Relaxed surfaces of Ba2GeO4 (C2/m)

Miller indices refer to the conventional cell with roughly a = 12.5 Å, b = 5.9 Å, c = 7.6 Å, beta = 119.0°. A slab's termination, or an adsorbate's site, needn't be the most stable one. Unless it was free, the lattice is the bulk crystal's, which may come from another functional.

A (11-1) slab (12 Ba, 6 Ge and 24 O atoms), relaxed in r2SCAN:
42
Lattice="6.845 0 0 1.1161 7.6273 0 0 0 28.6427" pbc="T T F"
Ba 1.895 3.365 8.058
O 3.065 1.092 8.199
Ba 5.473 0.042 8.564
O 4.06 4.646 8.634
O 6.206 2.535 8.875
O 6.952 5.17 9.344
Ge 5.523 4.081 9.412
Ge 2.581 0.854 9.869
O 2.159 7.621 9.98
O 2.237 2.474 10.541
O 3.93 0.13 10.769
Ba 2.617 5.305 10.958
O 5.078 3.947 11.145
Ba 6.753 1.882 11.596
Ba 6.084 5.974 12.483
O 1.035 3.91 12.839
Ba 3.432 2.597 13.033
O 1.755 7.45 13.207
O 3.749 5.322 13.48
Ge 3.12 6.84 14.132
O 3.451 0.258 14.255
O 5.894 2.63 14.388
Ge 7.341 3.674 14.51
O 6.712 5.192 15.163
O 1.862 3.064 15.436
Ba 5.913 0.291 15.61
O 2.581 6.605 15.804
Ba 4.377 4.54 16.16
Ba 2.592 1.005 17.047
O 5.383 6.568 17.498
Ba 0.999 5.21 17.685
O 5.414 2.757 17.874
O 0.263 0.413 18.102
O 1.457 2.894 18.663
Ge 6.764 2.033 18.774
Ge 4.938 6.434 19.23
O 3.509 5.345 19.299
O 3.139 0.353 19.767
O 6.401 5.869 20.009
Ba 3.872 2.846 20.078
O 6.28 1.795 20.443
Ba 1.721 7.15 20.584

A (100) slab (8 Ba, 4 Ge and 16 O atoms), relaxed in r2SCAN:
28
Lattice="5.8717 0 0 0 7.5179 0 0 0 25.9894" pbc="T T F"
Ba 0 2.886 8.041
O 2.936 2.266 8.814
O 1.495 4.727 9.005
O 4.377 4.727 9.005
O 0 0.828 9.301
Ba 2.936 7.203 9.255
Ge 2.936 3.864 9.541
Ge 0 0.662 11.054
Ba 0 4.852 11.232
O 2.936 3.994 11.318
O 1.45 7.231 11.434
O 4.422 7.231 11.434
O 0 2.188 11.949
Ba 2.936 1.714 12.63
Ba 2.936 5.804 13.36
O 0 5.33 14.04
O 1.45 0.287 14.555
O 4.422 0.287 14.555
O 2.936 3.524 14.671
Ba 0 2.666 14.757
Ge 0 6.856 14.935
Ge 2.936 3.654 16.449
Ba 2.936 0.315 16.735
O 0 6.69 16.689
O 1.495 2.791 16.985
O 4.377 2.791 16.985
O 2.936 5.252 17.176
Ba 0 4.632 17.949

A (001) slab (8 Ba, 4 Ge and 16 O atoms), relaxed in r2SCAN:
28
Lattice="5.8717 0 0 -2.9359 6.1834 0 0 0 27.3754" pbc="T T F"
O 0 0.112 8.056
O 2.936 3.157 8.145
Ba 2.936 0.582 8.729
Ba 0 2.759 8.843
Ge 2.936 4.763 8.916
O -1.461 4.707 9.919
O 1.461 4.707 9.919
O 1.447 1.491 10.839
O 4.424 1.491 10.839
Ge 0 1.432 11.858
Ba 2.936 3.394 11.916
Ba 0 5.666 12.047
O 0 2.999 12.705
O 2.936 6.157 12.844
O 2.936 2.656 14.531
O 0 5.814 14.67
Ba 0 3.147 15.328
Ge 2.936 1.197 15.517
Ba 2.936 5.419 15.459
O 1.489 1.138 16.536
O 4.383 1.138 16.536
O -1.461 4.106 17.456
O 1.461 4.106 17.456
Ge 2.936 4.05 18.46
Ba 0 6.053 18.533
Ba 0 2.048 18.646
O 2.936 5.656 19.231
O 2.936 2.518 19.319

A (20-1) slab (8 Ba, 4 Ge and 16 O atoms), relaxed in r2SCAN:
28
Lattice="5.8717 0 0 2.9359 7.1276 0 0 0 26.6881" pbc="T T F"
Ba 5.872 5.104 8.006
O 2.936 5.616 8.484
O 1.426 3.334 9.163
O 4.446 3.334 9.163
Ba 5.872 0.933 9.413
Ge 2.936 4.175 9.543
O 5.872 6.797 9.726
O 2.936 4.548 11.297
Ge 2.936 0.306 11.353
Ba 5.872 3.747 11.483
O 1.479 1.257 11.651
O 4.393 1.257 11.651
O 5.872 6.149 12.586
Ba 2.936 6.686 13.075
Ba 2.936 2.723 13.613
O 5.872 3.26 14.103
O 1.457 1.024 15.037
O 4.414 1.024 15.037
Ba 5.872 5.662 15.205
Ge 5.872 1.975 15.335
O 2.936 4.86 15.391
O 5.872 2.612 16.962
Ge 2.936 5.233 17.145
Ba 2.936 1.348 17.275
O 4.446 6.075 17.525
O 7.298 6.075 17.525
O 2.936 3.793 18.204
Ba 5.872 4.305 18.682

A (110) slab (8 Ba, 4 Ge and 16 O atoms), relaxed in r2SCAN:
28
Lattice="6.845 0 0 -3.2104 6.7979 0 0 0 25.8023" pbc="T T F"
Ba 0.732 2.038 8.168
O 5.865 0.203 8.331
O 1.115 4.471 8.679
Ge 2.376 5.54 9.295
O 2.018 0.767 9.835
Ba 4.336 1.853 9.827
O 3.743 4.523 9.81
O 1.689 6.248 10.812
O -0.031 2.399 10.878
Ba -0.645 5.085 10.858
Ge 1.316 1.362 11.372
O 2.758 2.062 12.138
O 0.749 0.082 12.412
Ba 2.862 4.612 12.576
Ba 5.099 0.997 13.227
O 0.367 5.527 13.39
O -1.642 3.547 13.665
Ge -0.2 4.246 14.43
Ba 1.761 0.523 14.944
O 1.148 3.21 14.925
O 3.061 6.159 14.99
O 4.218 1.086 15.992
Ba 3.625 3.756 15.975
O -0.902 4.841 15.967
Ge 5.585 0.069 16.507
O 0.001 1.137 17.123
O 2.096 5.406 17.472
Ba 0.384 3.571 17.634

A (11-2) slab (16 Ba, 8 Ge and 32 O atoms), relaxed in r2SCAN:
56
Lattice="6.845 0 0 -1.4023 11.2432 0 0 0 29.1842" pbc="T T F"
Ba 1.903 4.416 8.097
O 4.065 5.915 8.21
O 0.165 6.646 8.912
O 3.123 2.394 9.105
O 6.217 3.991 9.126
Ge 5.542 5.639 9.125
Ba 5.54 1.56 9.848
Ba 2.527 7.249 10.049
Ge 2.64 2.802 10.741
O 2.247 4.548 10.727
O 5.026 6.081 10.79
O 1.744 9.807 11.047
Ba -0.691 8.452 11.1
O 1.121 2.019 11.18
O 4.495 10.868 11.658
O 4.006 2.52 11.842
Ba -0.07 4.386 11.923
Ge 3.099 9.875 12.16
O 1.052 6.736 12.276
O 3.8 8.25 12.298
Ba 1.5 0.252 13.033
Ba 3.468 5.609 12.956
O -0.136 8.858 13.831
O 2.583 10.435 13.76
Ge 0.507 7.215 13.891
Ba 4.998 1.56 14.181
O 0.632 3.111 14.194
O 5.913 6.205 14.195
O 3.432 3.979 14.989
O 1.868 7.074 14.99
Ba 4.347 8.625 15.003
Ge 1.993 2.97 15.293
O 2.636 1.327 15.353
O 5.36 10.993 15.424
Ba 5.877 4.576 16.228
Ba 1 9.932 16.151
O 5.545 1.935 16.886
O 1.448 3.449 16.908
Ge 6.246 0.31 17.024
Ba 2.57 5.799 17.261
O 5.339 7.665 17.342
O 3.447 10.56 17.526
O 1.379 8.166 18.005
O 0.756 0.378 18.137
Ba 3.191 1.733 18.084
O 4.319 4.104 18.394
Ge -0.14 7.382 18.443
O 0.253 5.636 18.458
Ba -0.027 2.936 19.135
Ba 3.805 8.625 19.336
Ge 3.803 4.546 20.059
O 3.128 6.194 20.058
O -0.623 7.791 20.079
O 2.335 3.539 20.273
O 5.28 4.27 20.974
Ba 0.597 5.769 21.087

A (11-2) slab (24 Ba, 12 Ge and 48 O atoms), relaxed in r2SCAN:
84
Lattice="6.845 0 0 -1.4023 11.2432 0 0 0 35.435" pbc="T T F"
Ba 1.891 4.418 8.1
O 4.059 5.911 8.22
O 0.157 6.639 8.923
O 3.115 2.397 9.108
O 6.211 3.985 9.125
Ge 5.535 5.631 9.136
Ba 5.53 1.56 9.839
Ba 2.52 7.239 10.057
Ge 2.634 2.807 10.744
O 2.24 4.551 10.733
O 5.022 6.066 10.804
O 1.735 9.782 11.018
Ba -0.699 8.444 11.109
O 1.113 2.025 11.181
O 4.484 10.851 11.623
O 4.001 2.526 11.844
Ba -0.075 4.376 11.941
Ge 3.085 9.868 12.135
O 1.065 6.713 12.316
O 3.78 8.241 12.301
Ba 1.476 0.263 13.023
Ba 3.464 5.598 12.969
O 2.557 10.447 13.722
O -0.17 8.843 13.807
Ge 0.48 7.205 13.91
Ba 4.966 1.56 14.182
O 0.612 3.128 14.225
O 5.899 6.182 14.203
O 3.407 3.996 15.03
Ba 4.31 8.625 15.002
O 1.801 7.132 15.073
O 2.618 1.333 15.346
Ge 1.969 2.977 15.333
O 5.386 11.016 15.344
Ba 0.976 9.917 16.071
Ba 5.829 4.564 16.248
O 5.561 1.872 16.926
O 1.428 3.453 16.948
Ge 6.225 0.234 16.958
O 3.407 10.43 17.25
Ba 2.491 5.843 17.328
O 5.001 7.383 17.321
O 0.709 0.13 18.114
Ba 3.219 1.67 18.107
O 0.901 8.326 18.185
O 4.282 4.06 18.487
O 0.15 5.641 18.509
Ge -0.515 7.279 18.477
Ba -0.119 2.949 19.187
Ba 3.332 8.839 19.364
Ge 3.741 4.536 20.102
O 3.092 6.18 20.089
O 5.767 7.74 20.091
O 3.909 0.381 20.362
O 2.303 3.517 20.405
Ba -0.002 10.131 20.433
O 6.656 1.331 21.232
O 5.098 4.385 21.21
Ba 0.744 5.952 21.253
Ge 5.23 0.308 21.525
O 4.478 9.914 21.628
O 1.751 8.309 21.713
Ba 4.235 7.25 22.412
Ba 2.246 1.915 22.466
O 4.645 0.8 23.119
O 0.528 10.515 23.134
Ge 1.223 8.888 23.3
Ba 5.786 3.137 23.494
O 1.71 4.987 23.591
O -0.176 7.905 23.812
O 4.597 5.488 24.254
Ba 5.007 10.312 24.326
O 2.573 8.974 24.417
O 0.688 1.447 24.631
O 3.47 2.962 24.702
Ge 3.077 4.706 24.691
Ba 3.19 0.274 25.378
Ba 0.18 5.953 25.596
Ge 0.175 1.882 26.299
O 6.344 3.528 26.31
O 2.596 5.116 26.327
O 5.553 0.874 26.512
O 1.651 1.602 27.215
Ba 3.819 3.095 27.335

A (111) slab (12 Ba, 6 Ge and 24 O atoms), relaxed in r2SCAN:
42
Lattice="6.845 0 0 -0.6919 9.514 0 0 0 27.1412" pbc="T T F"
O -0.47 8.704 7.829
Ba 2.392 0.147 8.472
Ba 4.35 4.365 8.915
O 6.492 3.104 9.301
Ge 5.692 8.32 9.364
O 2.553 2.352 9.666
O 5.219 6.631 9.681
O 4.152 9.153 9.757
O 1.722 5.048 10.022
Ge 1.17 3.374 10.153
O 0.228 8.639 10.519
Ba 3.072 7.009 11.106
Ba 5.119 1.79 11.344
O 4.402 4.568 11.508
O 0.67 2.998 11.825
Ba -0.202 5.862 11.822
Ba 1.703 0.542 12.641
O 3.385 8.746 13.009
Ge 3.808 4.362 13.163
O 3.262 2.714 13.438
O 2.5 5.516 13.463
O 6.101 1.093 13.703
O 6.172 7.805 13.679
Ge 4.863 8.959 13.978
O 5.286 4.575 14.132
Ba 0.815 3.265 14.501
O 1.848 0.809 15.317
Ba 2.028 7.459 15.319
O 4.269 8.753 15.633
Ba 4.245 2.017 15.797
Ba 5.599 6.312 16.035
O 1.598 4.682 16.623
Ge 1.349 0.433 16.988
O 0.105 8.273 17.119
O 4.519 4.169 17.385
O -0.035 1.455 17.476
O 3.453 6.69 17.46
O 2.871 0.703 17.84
Ge 2.98 5.001 17.777
Ba 4.321 8.956 18.226
Ba 0.127 3.66 18.67
O 2.296 4.617 19.313

A (021) slab (16 Ba, 8 Ge and 32 O atoms), relaxed in r2SCAN with the first 28 atoms held:
56
Lattice="7.7086 0 0 3.4901 11.625 0 0 0 28.807" pbc="T T F"
Ba 8.091 3.118 12.35
Ge 5.253 10.732 12.319
Ba 6.871 6.804 12.399
O 2.122 0.787 12.722
O 6.517 9.521 12.662
O 6.244 1.048 12.855
O 4.122 6.855 12.886
O 3.85 10.176 13.237
O 5.946 4.359 13.268
O 2.359 4.62 13.401
O 9.163 7.511 13.461
Ba 8.809 10.228 13.724
Ba 4.099 2.289 13.773
Ge 2.718 6.3 13.804
Ge 6.244 4.514 15.003
Ba 4.863 8.524 15.034
Ba 7.862 0.586 15.083
O 7.508 3.302 15.346
O 6.603 6.194 15.406
O 3.016 6.454 15.539
O 5.113 0.637 15.57
O 4.841 3.958 15.921
O 10.427 9.766 15.952
O 2.446 1.293 16.145
O 6.841 10.026 16.085
Ba 2.091 4.01 16.408
Ge 3.709 0.082 16.488
Ba 8.58 7.696 16.457
O 8.405 4.526 8.009
Ba 6.482 3.198 8.628
Ge 8.849 5.021 9.615
Ba 2.382 1.083 9.889
O 2.145 6.389 10.039
O 7.415 1.526 10.201
O 2.024 3.621 10.328
O 7.233 5 10.475
O 4.763 2.093 10.628
O 4.874 10.524 10.614
O 9.069 10.836 10.819
Ba 2.916 8.802 10.948
Ge 6.011 0.866 11.095
Ba 4.082 4.778 11.191
Ba 4.88 6.035 17.616
Ge 10.66 9.948 17.712
Ba 6.046 2.012 17.859
O 11.092 11.602 17.988
O 4.088 0.29 18.193
O 4.199 8.721 18.179
O 9.438 5.814 18.332
O 6.938 7.192 18.479
O 9.256 9.287 18.606
O 6.817 4.424 18.768
Ba 6.58 9.731 18.918
Ge 7.822 5.792 19.192
Ba 2.481 7.616 20.179
O 8.266 6.287 20.798
